Relaxed point defects in CaO (Fm-3m)

Each is one defect in a periodic cell, named by the atoms that it adds and removes. Nearby atoms may have rearranged, and its site needn't be the most stable one. Unless it was free, the lattice is the bulk crystal's, which may come from another functional.

Mo in place of one Ca atom (Ca26MoO27, charge +2, atomic moments summing to 1.8 μB), loosely relaxed in r2SCAN:
54
Lattice="-7.1919 0 7.1919 0 7.1919 7.1919 -7.1919 7.1919 0" pbc="T T T"
O -7.188 7.194 2.211
Ca -4.788 2.401 2.404
O -2.385 2.385 2.374
Ca -7.191 4.799 2.403
O -4.805 4.804 2.376
Ca -2.403 4.787 2.4
Ca -9.583 7.191 2.405
Ca -4.792 7.19 2.399
Ca -7.191 9.59 2.401
O -4.804 2.386 4.81
Ca -2.401 2.404 4.78
O -7.188 4.799 4.804
Ca -4.784 4.788 4.782
O -2.382 4.806 4.806
O -9.584 7.192 4.806
Ca -7.193 7.191 4.789
O -4.801 7.191 4.8
O -7.19 9.582 4.802
O -7.191 2.077 7.185
Ca -4.784 2.407 7.192
O -9.58 4.802 7.188
Ca -7.188 4.825 7.188
O -4.798 4.802 7.186
Ca -2.403 4.786 7.188
O -12.303 7.191 7.184
Ca -9.556 7.194 7.19
O -7.189 7.192 7.187
Ca -4.822 7.192 7.184
O -2.075 7.193 7.188
O -9.581 9.583 7.184
Ca -7.192 9.558 7.186
O -4.8 9.583 7.191
O -7.188 12.306 7.188
O -7.191 4.803 9.572
O -9.579 7.191 9.573
Ca -7.187 7.195 9.585
O -4.796 7.189 9.568
O -11.996 9.576 9.573
Ca -9.594 9.594 9.587
O -7.191 9.586 9.57
Ca -11.98 11.978 9.589
O -9.577 11.997 9.57
Ca -7.188 4.795 11.974
Ca -9.589 7.193 11.975
Ca -4.797 7.192 11.969
Ca -11.979 9.595 11.98
O -9.576 9.579 11.994
Ca -7.19 9.586 11.97
O -11.994 11.997 11.995
Ca -9.591 11.981 11.977
O -7.192 7.191 12.161
Mo -7.189 7.191 14.379
Ca -9.6 9.602 14.376
Ca -11.972 11.975 14.377

Mo in place of one Ca atom (Ca26MoO27, atomic moments summing to 1.8 μB), relaxed in r2SCAN:
54
Lattice="-7.1919 0 7.1919 0 7.1919 7.1919 -7.1919 7.1919 0" pbc="T T T"
O -2.393 2.4 2.392
Ca -7.19 4.815 2.386
O -4.796 4.792 2.391
O -7.189 7.193 2.359
Ca -7.191 9.571 2.385
Ca -4.825 0.002 4.822
O -4.795 2.4 4.794
O -7.19 4.791 4.803
Ca -4.791 4.8 4.79
O -2.393 4.793 4.793
O -9.579 7.192 4.796
Ca -7.189 7.19 4.786
O -4.799 7.193 4.796
Ca -9.589 9.584 4.79
O -7.189 9.59 4.802
O -7.192 2.244 7.187
Ca -11.991 4.814 7.189
O -9.574 4.792 7.186
Ca -7.191 4.809 7.188
O -4.806 4.793 7.189
Ca -2.387 4.815 7.186
O -12.014 7.189 7.185
Ca -9.587 7.19 7.186
O -7.189 7.191 7.186
Ca -4.792 7.193 7.186
O -2.364 7.194 7.186
Ca -11.993 9.568 7.186
O -9.574 9.591 7.19
Ca -7.189 9.573 7.187
O -4.806 9.592 7.187
Ca -2.389 9.57 7.19
O -7.188 12.138 7.188
Ca -12.016 7.191 9.55
Ca -2.362 7.193 9.55
Ca -9.589 4.801 9.586
O -7.188 4.794 9.572
O -9.579 7.194 9.575
Ca -7.189 7.193 9.585
O -4.799 7.189 9.576
O -11.99 9.589 9.579
Ca -9.592 9.586 9.59
O -7.193 9.592 9.571
Ca -4.792 9.582 9.586
Ca -11.981 11.989 9.589
O -9.583 11.987 9.579
Ca -7.192 4.812 11.99
Ca -9.553 7.19 12.013
O -7.189 7.19 12.012
Ca -11.98 9.586 11.979
O -9.581 9.589 11.988
Ca -7.187 9.569 11.99
O -11.99 11.987 11.987
Ca -9.591 11.991 11.978
Mo -7.189 7.191 14.378

Mo in place of one Ca atom (Ca26MoO27, charge -2), relaxed in r2SCAN:
54
Lattice="-7.1919 0 7.1919 0 7.1919 7.1919 -7.1919 7.1919 0" pbc="T T T"
O -2.4 2.4 2.397
O -4.788 4.79 2.398
O -7.189 7.192 2.465
O -4.788 2.4 4.788
Ca -2.394 2.397 4.79
Ca -9.583 4.797 4.793
O -7.189 4.8 4.795
Ca -4.793 4.794 4.791
O -2.399 4.791 4.785
O -9.582 7.192 4.796
Ca -7.19 7.192 4.783
O -4.798 7.191 4.794
O -7.19 9.584 4.794
Ca -4.796 9.585 4.796
Ca -4.845 2.345 7.189
O -7.191 2.477 7.185
O -9.583 4.799 7.188
Ca -7.188 4.79 7.188
O -4.8 4.804 7.187
Ca -2.342 4.847 7.187
O -11.909 7.191 7.186
Ca -9.593 7.194 7.189
O -7.191 7.191 7.188
Ca -4.788 7.192 7.186
O -2.47 7.193 7.187
O -9.579 9.581 7.186
Ca -7.191 9.592 7.187
O -4.795 9.586 7.191
O -7.188 11.906 7.187
Ca -7.188 2.342 9.528
Ca -12.037 7.193 9.53
Ca -7.192 12.043 9.53
Ca -9.533 14.381 9.532
Ca -9.588 4.793 9.582
O -7.194 4.801 9.58
Ca -4.797 4.797 9.582
O -9.581 7.188 9.58
Ca -7.189 7.193 9.591
O -4.797 7.194 9.578
O -11.978 9.594 9.591
Ca -9.584 9.585 9.581
O -7.188 9.584 9.579
Ca -4.793 9.589 9.585
O -9.594 11.979 9.589
O -7.19 7.192 11.909
Ca -7.188 4.85 12.037
Ca -9.535 7.192 12.035
Ca -4.846 7.19 12.033
Ca -7.19 9.534 12.036
O -9.593 9.595 11.973
O -11.977 11.98 11.974
Mo -7.19 7.192 14.379
Ca -9.529 9.531 14.377
Ca -12.042 12.045 14.378

Mo in place of one Ca atom (Ca26MoO27, charge -1, atomic moments summing to 0.9 μB), loosely relaxed in r2SCAN:
54
Lattice="-7.1919 0 7.1919 0 7.1919 7.1919 -7.1919 7.1919 0" pbc="T T T"
O -2.399 2.4 2.391
Ca -7.192 4.845 2.351
O -4.79 4.793 2.392
Ca -9.536 7.191 2.355
Ca -4.843 7.194 2.354
Ca -7.189 9.536 2.354
O -7.189 7.191 2.458
O -4.79 2.399 4.793
Ca -9.58 4.8 4.79
O -7.189 4.793 4.802
Ca -4.798 4.798 4.786
O -2.398 4.792 4.794
O -9.59 7.192 4.803
Ca -7.19 7.193 4.798
O -4.789 7.19 4.803
Ca -9.583 9.584 4.785
O -7.192 9.592 4.804
Ca -4.8 9.582 4.789
O -7.19 2.381 7.188
Ca -4.818 2.372 7.188
O -9.585 4.797 7.189
Ca -7.19 4.798 7.186
O -4.794 4.797 7.187
Ca -2.369 4.819 7.19
O -12.006 7.191 7.186
Ca -9.584 7.192 7.187
O -7.189 7.192 7.187
Ca -4.794 7.192 7.187
O -2.371 7.192 7.186
O -9.585 9.586 7.186
Ca -7.19 9.586 7.188
O -4.794 9.586 7.188
O -7.189 12.002 7.185
Ca -9.583 4.799 9.589
O -7.192 4.791 9.569
Ca -4.801 4.802 9.587
O -9.59 7.191 9.571
Ca -7.19 7.19 9.576
O -4.789 7.194 9.571
O -11.98 9.595 9.584
Ca -9.58 9.583 9.586
O -7.189 9.59 9.572
Ca -4.797 9.586 9.588
O -9.593 11.982 9.585
O -7.189 7.192 11.916
Ca -7.189 4.847 12.019
Ca -9.536 7.193 12.018
Ca -4.842 7.19 12.018
Ca -7.191 9.538 12.022
O -9.593 9.593 11.98
O -11.979 11.981 11.981
Mo -7.189 7.192 14.378
Ca -9.561 9.564 14.378
Ca -12.01 12.011 14.379

Mo in place of one Ca atom (Ca26MoO27, charge +1, atomic moments summing to 2.7 μB), relaxed in r2SCAN:
54
Lattice="-7.1919 0 7.1919 0 7.1919 7.1919 -7.1919 7.1919 0" pbc="T T T"
O -7.188 7.193 2.227
Ca -4.791 2.399 2.4
O -2.39 2.391 2.385
O -4.8 4.8 2.386
Ca -2.399 4.791 2.395
Ca -9.581 7.193 2.391
O -4.799 2.39 4.8
Ca -2.398 2.402 4.786
O -7.188 4.801 4.798
Ca -4.787 4.79 4.787
O -2.387 4.802 4.795
O -9.581 7.193 4.801
Ca -7.192 7.19 4.796
O -4.802 7.191 4.794
Ca -2.393 7.193 4.799
O -7.19 9.579 4.796
O -7.189 2.231 7.186
Ca -4.797 2.394 7.191
O -9.58 4.802 7.186
Ca -7.19 4.802 7.188
O -4.8 4.804 7.187
Ca -2.39 4.798 7.186
O -12.149 7.193 7.183
Ca -9.578 7.19 7.191
O -7.189 7.192 7.187
Ca -4.8 7.193 7.183
O -2.23 7.191 7.19
O -9.579 9.579 7.186
Ca -7.189 9.581 7.186
O -4.799 9.582 7.19
O -7.19 12.152 7.187
Ca -7.192 2.395 9.578
O -7.191 4.805 9.578
Ca -11.987 7.19 9.576
O -9.578 7.192 9.58
Ca -7.188 7.194 9.577
O -4.799 7.19 9.573
O -11.992 9.581 9.581
Ca -9.592 9.593 9.587
O -7.191 9.583 9.576
Ca -11.983 11.981 9.588
O -9.582 11.994 9.576
Ca -7.191 11.992 9.58
Ca -4.799 7.191 11.982
Ca -11.981 9.592 11.982
O -9.58 9.583 11.988
Ca -7.189 9.584 11.986
Ca -14.38 11.988 11.988
O -11.989 11.993 11.989
Ca -9.588 11.984 11.977
O -7.191 7.19 12.145
Mo -7.189 7.192 14.377
Ca -9.581 9.584 14.378
Ca -11.99 11.991 14.379

Mo in place of one Ca atom (Ca63MoO64, charge +4), relaxed in r2SCAN:
128
Lattice="-9.5892 0 9.5892 0 9.5892 9.5892 -9.5892 9.5892 0" pbc="T T T"
Mo 0 0 0
Ca -2.439 2.439 0
Ca -4.795 4.794 0
Ca -7.15 7.15 0
O -9.589 9.589 1.955
Ca -2.439 0 2.439
Ca -4.8 2.405 2.406
O -2.365 2.365 2.365
Ca 0 2.439 2.439
Ca -7.183 4.789 2.406
O -4.794 4.795 2.386
Ca -2.405 4.8 2.406
Ca -9.589 7.15 2.439
O -7.224 7.224 2.365
Ca -4.789 7.183 2.406
Ca -7.15 9.589 2.439
Ca -4.795 0 4.795
Ca -7.184 2.405 4.79
O -4.795 2.386 4.795
Ca -2.406 2.406 4.8
Ca -9.589 4.794 4.795
O -7.203 4.794 4.795
Ca -4.795 4.794 4.795
O -2.386 4.795 4.795
Ca 0 4.794 4.795
O -9.589 7.22 4.766
Ca -7.183 7.183 4.8
O -4.794 7.203 4.795
Ca -2.405 7.184 4.79
O -11.958 9.59 4.766
O -7.22 9.589 4.766
Ca -4.795 9.589 4.795
O -9.59 11.958 4.766
Ca -9.589 9.589 4.901
Ca -7.15 0 7.15
Ca -9.589 2.438 7.151
O -7.224 2.364 7.224
Ca -4.789 2.405 7.184
O -9.589 4.765 7.22
Ca -7.184 4.799 7.184
O -4.794 4.794 7.203
Ca -2.405 4.789 7.184
O -11.984 7.194 7.194
Ca -9.589 7.192 7.192
O -7.194 7.194 7.194
Ca -4.8 7.183 7.184
O -2.365 7.224 7.224
Ca 0 7.15 7.15
O -14.412 9.588 7.22
Ca -11.986 9.589 7.192
O -9.589 9.589 7.191
Ca -7.192 9.589 7.192
O -4.765 9.589 7.22
Ca -2.438 9.589 7.151
O -11.984 11.984 7.194
Ca -9.589 11.986 7.192
O -7.194 11.984 7.194
O -9.589 14.412 7.22
O -9.589 1.954 9.589
Ca -7.15 2.439 9.589
O -11.958 4.766 9.59
O -7.221 4.766 9.589
Ca -4.795 4.794 9.589
Ca -9.589 4.9 9.59
O -14.412 7.22 9.589
Ca -11.986 7.192 9.589
O -9.589 7.19 9.589
Ca -7.192 7.192 9.589
O -4.766 7.22 9.589
Ca -2.438 7.15 9.589
O -17.223 9.589 9.589
Ca -14.277 9.589 9.589
O -11.988 9.589 9.589
Ca -9.589 9.589 9.589
O -7.191 9.589 9.589
Ca -4.901 9.589 9.589
O -1.955 9.589 9.589
O -14.413 11.958 9.589
Ca -11.986 11.986 9.589
O -9.589 11.987 9.589
Ca -7.192 11.986 9.589
O -4.766 11.958 9.59
Ca -9.589 14.277 9.589
O -11.958 14.412 9.589
O -7.22 14.412 9.589
O -9.589 17.223 9.59
O -9.59 4.766 11.959
O -11.984 7.194 11.984
Ca -9.589 7.192 11.987
O -7.194 7.194 11.984
O -14.413 9.589 11.958
Ca -11.986 9.589 11.986
O -9.589 9.589 11.988
Ca -7.192 9.589 11.987
O -4.766 9.59 11.958
O -16.814 11.954 11.954
Ca -14.379 11.994 11.995
O -11.984 11.984 11.984
Ca -9.589 11.986 11.986
O -7.194 11.984 11.984
Ca -16.773 14.389 11.995
O -14.384 14.383 11.975
Ca -11.994 14.379 11.995
O -9.589 14.413 11.958
Ca -14.389 16.773 11.995
O -11.954 16.814 11.954
Ca -9.589 9.589 14.278
O -9.588 7.22 14.412
O -11.958 9.589 14.413
O -7.22 9.588 14.412
Ca -16.773 11.994 14.389
O -14.384 11.975 14.384
Ca -11.995 11.995 14.379
O -9.589 11.958 14.413
O -16.792 14.383 14.384
Ca -14.384 14.384 14.384
O -11.975 14.384 14.384
Ca -16.772 16.772 14.378
O -14.383 16.792 14.384
Ca -11.994 16.773 14.389
Ca -14.389 11.995 16.773
O -11.954 11.954 16.814
Ca -16.773 14.378 16.773
O -14.384 14.383 16.792
Ca -11.995 14.389 16.773
O -16.813 16.813 16.813
Ca -14.378 16.772 16.773
O -9.589 9.589 17.224

Mo in place of one Ca atom (Ca63MoO64, charge +3, atomic moments summing to 0.9 μB), relaxed in r2SCAN:
128
Lattice="-9.5892 0 9.5892 0 9.5892 9.5892 -9.5892 9.5892 0" pbc="T T T"
Mo 0 0 0
Ca -4.795 4.795 0
O -9.59 9.589 2.071
Ca -2.414 0 2.414
Ca -4.799 2.403 2.406
O -2.373 2.38 2.373
Ca -7.186 4.793 2.403
O -4.795 4.795 2.388
Ca -2.403 4.796 2.404
Ca -9.589 7.177 2.437
O -7.216 7.209 2.373
Ca -4.791 7.187 2.406
Ca -7.175 9.589 2.414
Ca -9.589 12.002 2.437
Ca -4.795 0 4.795
Ca -7.184 2.402 4.791
O -4.795 2.39 4.795
Ca -2.406 2.403 4.799
Ca -9.589 4.795 4.795
O -7.202 4.794 4.795
Ca -4.795 4.795 4.795
O -2.388 4.795 4.795
Ca 0 4.795 4.795
O -9.589 7.214 4.772
Ca -7.183 7.187 4.798
O -4.795 7.2 4.795
Ca -2.406 7.187 4.791
O -11.964 9.59 4.774
O -7.215 9.589 4.774
Ca -4.795 9.589 4.795
O -9.59 11.965 4.772
Ca -9.589 9.589 4.86
Ca -7.175 0 7.175
O -7.216 2.379 7.216
Ca -4.791 2.402 7.184
O -9.589 4.766 7.222
Ca -7.186 4.796 7.186
O -4.795 4.795 7.202
Ca -2.403 4.793 7.186
O -11.983 7.193 7.195
Ca -9.589 7.195 7.188
O -7.195 7.193 7.195
Ca -4.798 7.187 7.184
O -2.373 7.209 7.216
O -14.404 9.589 7.215
Ca -11.988 9.589 7.19
O -9.59 9.589 7.185
Ca -7.19 9.589 7.19
O -4.774 9.589 7.215
Ca -2.414 9.589 7.175
O -11.984 11.986 7.195
Ca -9.589 11.983 7.188
O -7.195 11.985 7.195
O -9.589 14.412 7.221
O -9.589 1.943 9.589
O -11.958 4.766 9.59
O -7.222 4.766 9.589
Ca -4.795 4.795 9.589
Ca -9.59 4.898 9.59
Ca -16.741 7.177 9.589
O -14.406 7.214 9.589
Ca -11.991 7.195 9.589
O -9.589 7.193 9.59
Ca -7.188 7.195 9.589
O -4.772 7.214 9.589
Ca -2.437 7.177 9.589
O -17.108 9.589 9.589
Ca -14.318 9.589 9.589
O -11.993 9.589 9.589
Ca -9.589 9.589 9.589
O -7.185 9.589 9.59
Ca -4.86 9.589 9.589
O -2.071 9.589 9.59
Ca -16.742 12.002 9.589
O -14.407 11.964 9.589
Ca -11.991 11.983 9.589
O -9.589 11.986 9.589
Ca -7.188 11.983 9.589
O -4.772 11.965 9.59
Ca -2.437 12.002 9.589
Ca -9.589 14.281 9.589
O -11.957 14.412 9.589
O -7.221 14.412 9.589
O -9.59 17.235 9.59
O -9.59 4.767 11.958
O -11.984 7.193 11.984
Ca -9.589 7.195 11.991
O -7.195 7.193 11.983
O -14.405 9.589 11.964
Ca -11.988 9.589 11.988
O -9.589 9.589 11.993
Ca -7.19 9.589 11.988
O -4.774 9.59 11.964
O -16.806 11.969 11.963
Ca -14.38 11.992 11.995
O -11.983 11.985 11.983
Ca -9.589 11.983 11.99
O -7.195 11.986 11.984
Ca -16.775 14.385 11.993
O -14.384 14.384 11.976
Ca -11.992 14.382 11.992
O -9.589 14.412 11.957
Ca -14.388 16.776 11.995
O -11.963 16.799 11.962
Ca -9.589 9.589 14.318
O -9.589 7.214 14.406
O -11.964 9.589 14.405
O -7.215 9.589 14.404
Ca -16.773 11.992 14.388
O -14.384 11.979 14.384
Ca -11.995 11.992 14.38
O -9.589 11.964 14.407
O -16.791 14.383 14.384
Ca -14.384 14.384 14.384
O -11.977 14.384 14.384
Ca -16.773 16.776 14.38
O -14.384 16.789 14.384
Ca -11.995 16.776 14.387
Ca -9.589 7.177 16.742
Ca -9.589 12.002 16.742
Ca -14.388 11.992 16.773
O -11.962 11.969 16.806
Ca -16.775 14.382 16.775
O -14.384 14.384 16.791
Ca -11.992 14.385 16.776
O -16.805 16.798 16.805
Ca -14.38 16.776 16.773
O -9.589 9.589 17.108

Mo in place of one Ca atom (Ca26MoO27, charge +4), relaxed in HSE06:
54
Lattice="-7.1919 0 7.1919 0 7.1919 7.1919 -7.1919 7.1919 0" pbc="T T T"
O -7.189 7.191 1.934
Ca -2.426 0.001 2.425
Ca -4.786 2.405 2.402
O -2.369 2.37 2.365
O -4.819 4.821 2.365
Ca -2.402 4.786 2.401
O -4.819 2.37 4.817
Ca -2.402 2.405 4.781
O -7.189 4.803 4.797
Ca -4.785 4.785 4.781
O -2.369 4.821 4.817
O -9.58 7.192 4.798
O -4.8 7.19 4.798
O -7.19 9.582 4.797
Ca -7.19 7.193 4.853
O -7.187 1.939 7.187
Ca -4.76 2.43 7.188
O -9.581 4.802 7.187
O -4.801 4.805 7.187
Ca -2.427 4.762 7.187
Ca -7.19 4.858 7.187
O -12.442 7.194 7.187
Ca -9.522 7.192 7.188
O -7.19 7.191 7.187
Ca -4.858 7.193 7.187
O -1.939 7.19 7.187
Ca -7.189 9.524 7.187
O -9.578 9.58 7.187
O -4.798 9.583 7.188
O -7.192 12.444 7.188
Ca -7.189 7.192 9.52
Ca -7.191 2.429 9.616
O -7.189 4.802 9.577
Ca -11.952 7.191 9.616
O -9.579 7.192 9.577
O -4.799 7.191 9.576
O -12.012 9.562 9.558
Ca -9.595 9.597 9.592
O -7.19 9.582 9.577
Ca -11.977 11.978 9.592
O -9.561 12.013 9.558
Ca -7.189 11.954 9.617
Ca -7.189 4.763 11.95
Ca -9.618 7.193 11.95
Ca -4.761 7.191 11.949
Ca -7.19 9.622 11.95
Ca -11.977 9.596 11.974
O -9.561 9.562 12.009
O -12.011 12.012 12.009
Ca -9.594 11.978 11.974
O -7.19 7.192 12.439
Mo -7.19 7.192 14.379
Ca -9.618 9.621 14.378
Ca -11.953 11.955 14.379

Mo in place of one Ca atom (Ca26MoO27, charge +3, atomic moments summing to 1 μB), relaxed in HSE06:
54
Lattice="-7.1919 0 7.1919 0 7.1919 7.1919 -7.1919 7.1919 0" pbc="T T T"
O -7.19 7.191 2.058
Ca -4.786 2.403 2.401
O -2.374 2.384 2.37
Ca -7.189 4.788 2.428
O -4.814 4.808 2.371
Ca -2.402 4.789 2.4
Ca -7.191 9.595 2.427
O -4.814 2.383 4.812
Ca -2.402 2.403 4.782
O -7.189 4.795 4.803
Ca -4.785 4.788 4.782
O -2.373 4.808 4.812
O -9.576 7.192 4.801
Ca -7.19 7.192 4.823
O -4.804 7.191 4.8
O -7.19 9.589 4.803
O -7.187 1.923 7.186
Ca -11.948 4.79 7.187
O -9.574 4.793 7.187
O -4.807 4.796 7.187
Ca -2.431 4.788 7.187
Ca -7.19 4.873 7.187
O -12.318 7.193 7.187
Ca -9.553 7.191 7.188
O -7.19 7.192 7.187
Ca -4.826 7.192 7.186
O -2.061 7.19 7.188
Ca -7.19 9.51 7.187
Ca -11.948 9.596 7.188
O -9.572 9.587 7.187
O -4.806 9.591 7.188
Ca -2.431 9.594 7.187
O -7.193 12.461 7.188
O -7.189 4.794 9.571
Ca -11.973 7.192 9.595
O -9.576 7.192 9.574
Ca -7.189 7.191 9.551
O -4.803 7.192 9.573
Ca -2.406 7.192 9.596
O -12.007 9.576 9.563
Ca -9.595 9.595 9.591
O -7.191 9.588 9.571
Ca -11.977 11.981 9.592
O -9.565 12 9.563
Ca -7.189 4.789 11.947
Ca -7.19 9.596 11.946
Ca -9.599 7.193 11.972
Ca -4.781 7.191 11.97
Ca -11.976 9.594 11.975
O -9.565 9.576 12.003
O -12.006 11.999 12.003
Ca -9.594 11.981 11.974
O -7.19 7.193 12.316
Mo -7.19 7.192 14.379

Mo in place of one Ca atom (Ca26MoO27, charge +2, atomic moments summing to 1.9 μB), loosely relaxed in HSE06:
54
Lattice="-7.1919 0 7.1919 0 7.1919 7.1919 -7.1919 7.1919 0" pbc="T T T"
O -7.189 7.193 2.192
Ca -4.786 2.403 2.402
O -2.385 2.386 2.375
Ca -7.191 4.804 2.405
O -4.805 4.805 2.376
Ca -2.403 4.787 2.399
Ca -9.578 7.192 2.406
Ca -4.798 7.191 2.402
Ca -7.19 9.583 2.403
O -4.802 2.387 4.808
Ca -2.4 2.403 4.781
O -7.189 4.796 4.806
Ca -4.785 4.789 4.782
O -2.383 4.805 4.806
O -9.586 7.192 4.807
Ca -7.192 7.191 4.794
O -4.796 7.192 4.804
O -7.189 9.586 4.805
O -7.19 2.056 7.187
Ca -4.784 2.407 7.19
O -9.58 4.801 7.187
Ca -7.189 4.837 7.188
O -4.8 4.803 7.186
Ca -2.405 4.785 7.188
O -12.324 7.192 7.186
Ca -9.543 7.193 7.189
O -7.189 7.191 7.187
Ca -4.836 7.192 7.185
O -2.055 7.191 7.189
Ca -7.191 9.544 7.186
O -9.58 9.582 7.185
O -4.8 9.583 7.19
O -7.19 12.326 7.188
O -7.191 4.798 9.57
O -9.583 7.191 9.571
Ca -7.188 7.193 9.581
O -4.793 7.191 9.567
O -11.995 9.578 9.572
Ca -9.593 9.594 9.589
O -7.19 9.588 9.568
Ca -11.98 11.98 9.589
O -9.578 11.997 9.569
Ca -7.189 4.801 11.971
Ca -9.581 7.192 11.972
Ca -4.802 7.193 11.968
Ca -11.977 9.596 11.978
O -9.575 9.578 11.995
Ca -7.189 9.58 11.97
O -11.994 11.998 11.996
Ca -9.592 11.98 11.976
O -7.191 7.191 12.182
Mo -7.189 7.191 14.379
Ca -9.598 9.6 14.377
Ca -11.974 11.976 14.378

Mo in place of one Ca atom (Ca26MoO27, charge +1, atomic moments summing to 2.8 μB), relaxed in HSE06:
54
Lattice="-7.1919 0 7.1919 0 7.1919 7.1919 -7.1919 7.1919 0" pbc="T T T"
O -7.189 7.192 2.21
Ca -2.387 0 2.387
Ca -4.789 2.4 2.398
O -2.389 2.39 2.384
O -4.799 4.8 2.386
Ca -2.399 4.79 2.395
O -4.799 2.39 4.798
Ca -2.399 2.402 4.785
O -7.189 4.8 4.796
Ca -4.787 4.791 4.786
O -2.387 4.802 4.795
O -9.582 7.193 4.797
Ca -7.191 7.191 4.8
O -4.799 7.192 4.794
O -7.19 9.583 4.795
O -7.189 2.215 7.187
Ca -4.8 2.39 7.189
O -9.581 4.8 7.186
Ca -7.19 4.805 7.188
O -4.799 4.801 7.187
Ca -2.388 4.801 7.186
O -12.166 7.193 7.186
Ca -9.576 7.191 7.189
O -7.19 7.192 7.187
Ca -4.803 7.192 7.186
O -2.213 7.191 7.188
O -9.581 9.583 7.186
Ca -7.19 9.578 7.187
O -4.798 9.583 7.188
O -7.19 12.169 7.188
Ca -7.19 2.391 9.577
O -7.19 4.801 9.579
Ca -11.99 7.191 9.576
O -9.58 7.192 9.58
Ca -7.189 7.192 9.575
O -4.797 7.191 9.577
O -11.992 9.581 9.579
Ca -9.591 9.593 9.587
O -7.19 9.584 9.578
Ca -11.981 11.981 9.588
O -9.581 11.993 9.577
Ca -7.19 11.994 9.578
Ca -7.189 4.801 11.99
Ca -9.581 7.193 11.991
Ca -4.801 7.192 11.988
Ca -11.98 9.593 11.979
O -9.58 9.583 11.987
Ca -7.19 9.582 11.988
O -11.99 11.993 11.989
Ca -9.59 11.983 11.977
O -7.191 7.191 12.165
Mo -7.19 7.192 14.379
Ca -9.58 9.582 14.378
Ca -11.992 11.994 14.379

Mo in place of one Ca atom (Ca26MoO27, atomic moments summing to 1.8 μB), relaxed in HSE06:
54
Lattice="-7.1919 0 7.1919 0 7.1919 7.1919 -7.1919 7.1919 0" pbc="T T T"
O -2.391 2.399 2.388
Ca -7.189 4.818 2.384
O -4.796 4.792 2.388
O -7.19 7.192 2.365
Ca -7.191 9.566 2.383
O -4.797 2.399 4.794
Ca -2.398 2.392 4.787
O -7.19 4.788 4.802
Ca -4.789 4.8 4.787
O -2.39 4.793 4.794
O -9.582 7.191 4.796
Ca -7.19 7.192 4.786
O -4.798 7.193 4.796
O -7.189 9.595 4.802
O -7.191 2.236 7.187
Ca -11.993 4.818 7.188
O -9.574 4.788 7.186
Ca -7.189 4.801 7.187
O -4.804 4.789 7.187
Ca -2.386 4.818 7.186
O -12.012 7.191 7.188
Ca -9.591 7.192 7.187
O -7.19 7.192 7.187
Ca -4.789 7.192 7.187
O -2.368 7.193 7.188
Ca -11.993 9.565 7.186
O -9.575 9.595 7.188
Ca -7.19 9.583 7.187
O -4.805 9.595 7.186
Ca -2.387 9.565 7.188
O -7.188 12.147 7.187
Ca -12.021 7.191 9.548
Ca -2.358 7.192 9.548
Ca -9.59 4.8 9.587
O -7.189 4.789 9.572
O -9.582 7.192 9.579
Ca -7.19 7.192 9.589
O -4.798 7.191 9.579
O -11.99 9.589 9.578
Ca -9.591 9.585 9.589
O -7.19 9.595 9.572
Ca -4.789 9.583 9.587
Ca -11.98 11.99 9.588
O -9.581 11.986 9.578
Ca -7.19 4.818 11.991
Ca -9.551 7.191 12.019
O -7.19 7.191 12.01
Ca -4.829 7.192 12.019
Ca -11.98 9.585 11.977
O -9.582 9.59 11.987
Ca -7.189 9.565 11.99
O -11.989 11.985 11.987
Ca -9.591 11.991 11.977
Mo -7.19 7.192 14.38

Mo in place of one Ca atom (Ca26MoO27, charge -1, atomic moments summing to 0.9 μB), relaxed in HSE06:
54
Lattice="-7.1919 0 7.1919 0 7.1919 7.1919 -7.1919 7.1919 0" pbc="T T T"
Ca -7.191 4.849 2.349
O -2.398 2.4 2.389
O -4.79 4.793 2.39
Ca -9.533 7.191 2.351
Ca -4.847 7.193 2.351
Ca -7.189 9.533 2.351
O -7.19 7.191 2.472
O -4.79 2.399 4.793
Ca -2.391 2.393 4.784
Ca -9.581 4.8 4.787
O -7.189 4.792 4.802
Ca -4.797 4.798 4.785
O -2.397 4.792 4.794
O -9.591 7.192 4.803
Ca -7.19 7.193 4.795
O -4.789 7.19 4.803
O -7.19 9.593 4.804
Ca -4.798 9.583 4.786
O -7.19 2.386 7.188
Ca -4.819 2.37 7.188
O -9.586 4.796 7.188
Ca -7.189 4.786 7.186
O -4.793 4.796 7.186
Ca -2.368 4.821 7.188
O -11.998 7.192 7.187
Ca -9.596 7.192 7.187
O -7.19 7.192 7.187
Ca -4.784 7.191 7.187
O -2.382 7.192 7.187
O -9.586 9.588 7.186
Ca -7.19 9.597 7.188
O -4.793 9.587 7.187
O -7.19 11.997 7.187
Ca -9.583 4.799 9.59
O -7.191 4.79 9.57
Ca -4.799 4.801 9.588
O -9.591 7.191 9.571
Ca -7.19 7.191 9.58
O -4.789 7.193 9.571
O -11.98 9.593 9.582
Ca -9.581 9.583 9.587
O -7.189 9.591 9.572
Ca -4.796 9.586 9.589
O -9.591 11.983 9.583
O -7.19 7.193 11.903
Ca -7.189 4.851 12.023
Ca -9.533 7.192 12.023
Ca -4.847 7.19 12.023
Ca -7.191 9.535 12.025
O -9.591 9.593 11.982
O -11.98 11.982 11.983
Mo -7.19 7.192 14.379
Ca -9.559 9.561 14.377
Ca -12.012 12.014 14.378
